Relaxed structures from a DFT study of these cases:
- solid Zn4(C4H10NO)3(OMe)(Me)4 (C4H10NO has SMILES CCN([O-])CC); molecular crystal, 1 formula unit per primitive cell
- gaseous Zn4(C4H10NO)3(OMe)(Me)4 (C4H10NO has SMILES CCN([O-])CC); 1 formula unit per primitive cell

They can include metastable forms, forms that only their symmetry keeps from distorting, and reference structures, such as a clean host or a free molecule. Many lattices were held, and may come from another functional.

The crystal (Zn4C17H45N3O4), relaxed in rev-vdW-DF2 with the lattice free:
{"group": "R3", "cell": {"a": 11.337, "c": 17.528}, "sites": [["C", "3a", 0, 0, 0.0229], ["C", "3a", 0, 0, 0.4133], ["C", "9b", 0.0143, 0.7004, 0.2777], ["C", "9b", 0.0362, 0.366, 0.0304], ["C", "9b", 0.1015, 0.8879, 0.836], ["C", "9b", 0.1132, 0.7625, 0.8201], ["C", "9b", 0.1229, 0.6714, 0.2466], ["H", "9b", 0.0004, 0.9091, 0.4355], ["H", "9b", 0.0063, 0.4248, 0.068], ["H", "9b", 0.0089, 0.3907, 0.3369], ["H", "9b", 0.0116, 0.8656, 0.8705], ["H", "9b", 0.0157, 0.7426, 0.9646], ["H", "9b", 0.0167, 0.428, 0.734], ["H", "9b", 0.0223, 0.6823, 0.7903], ["H", "9b", 0.0266, 0.8584, 0.6272], ["H", "9b", 0.0338, 0.2266, 0.8659], ["H", "9b", 0.048, 0.6121, 0.9939], ["H", "9b", 0.0682, 0.1623, 0.7814], ["H", "9b", 0.0784, 0.8266, 0.5377], ["H", "9b", 0.0944, 0.0076, 0.0005], ["H", "9b", 0.2015, 0.7905, 0.7827], ["H", "9b", 0.2066, 0.7633, 0.2201], ["N", "9b", 0.1362, 0.7039, 0.8903], ["O", "3a", 0, 0, 0.3314], ["O", "9b", 0.0766, 0.8957, 0.1982], ["Zn", "3a", 0, 0, 0.1353], ["Zn", "9b", 0.1695, 0.4843, 0.9535]]}

A free molecule (17 C, 45 H, 3 N, 4 O and 4 Zn atoms), relaxed in rev-vdW-DF2:
73
pbc="F F F"
H -1.755 4.382 -2.514
H -3.047 3.204 -2.821
H -2.532 3.549 -1.147
H -2.578 1.122 -4.352
H -3.526 -0.355 -4.073
H -1.748 -0.413 -3.97
H 4.035 1.667 3.089
H 2.855 0.389 3.466
H 2.603 2.052 4.065
H 0.938 3.917 3.259
H -0.762 3.797 3.761
H -0.353 3.841 2.027
H 2.278 -2.991 -3.803
H 0.693 -3.256 -3.039
H 2.136 -4.121 -2.442
H 3.572 -3.743 -0.275
H 2.937 -4.349 1.269
H 3.311 -2.616 1.085
H -0.806 2.15 -3.318
H -0.2 2.684 -1.738
H -3.557 1.179 -2.03
H -2.938 -0.446 -1.709
H 2.263 2.875 1.702
H 2.732 1.283 1.075
H 0.431 1.546 3.948
H -0.995 1.528 2.903
H 3.134 -1.947 -1.635
H 1.82 -1.048 -2.42
H 1.084 -4.095 -0.471
H 0.818 -3.171 1.013
H -3.198 -1.463 1.039
H -1.969 -2.563 1.734
H -2.39 -1.042 2.579
H 2.569 1.74 -3.017
H 2.739 2.9 -1.678
H 3.72 1.415 -1.699
H -3.498 1.449 2.326
H -4.206 1.824 0.743
H -3.18 3.022 1.562
H 0.144 -2.782 3.461
H 0.516 -1.335 4.418
H 1.829 -2.248 3.645
H -3.062 -2.97 -1.243
H -1.704 -4.107 -1.341
H -2.124 -3.104 -2.746
O 0.255 1.756 0.64
O 1.662 -0.882 0.13
O -0.412 0.135 -1.836
C -2.178 3.423 -2.182
C -2.633 0.201 -3.752
C 2.963 1.455 3.214
C -0.033 3.464 3.008
C 1.772 -3.164 -2.842
C 2.911 -3.5 0.57
C -1.103 2.348 -2.273
C -2.731 0.487 -2.258
C 2.237 1.792 1.917
C 0.021 1.941 3.004
C 2.066 -1.994 -1.911
C 1.472 -3.257 0.13
C -2.242 -1.504 1.588
C 2.724 1.827 -1.929
C -3.301 1.944 1.361
C 0.794 -1.893 3.509
C -2.045 -3.104 -1.647
N -1.513 1.07 -1.636
N 0.826 1.331 1.912
N 1.246 -2.026 -0.672
O -1.21 -0.812 0.857
Zn 1.318 0.884 -0.934
Zn -1.712 1.206 0.467
Zn 0.631 -0.777 1.897
Zn -0.816 -1.701 -1.021
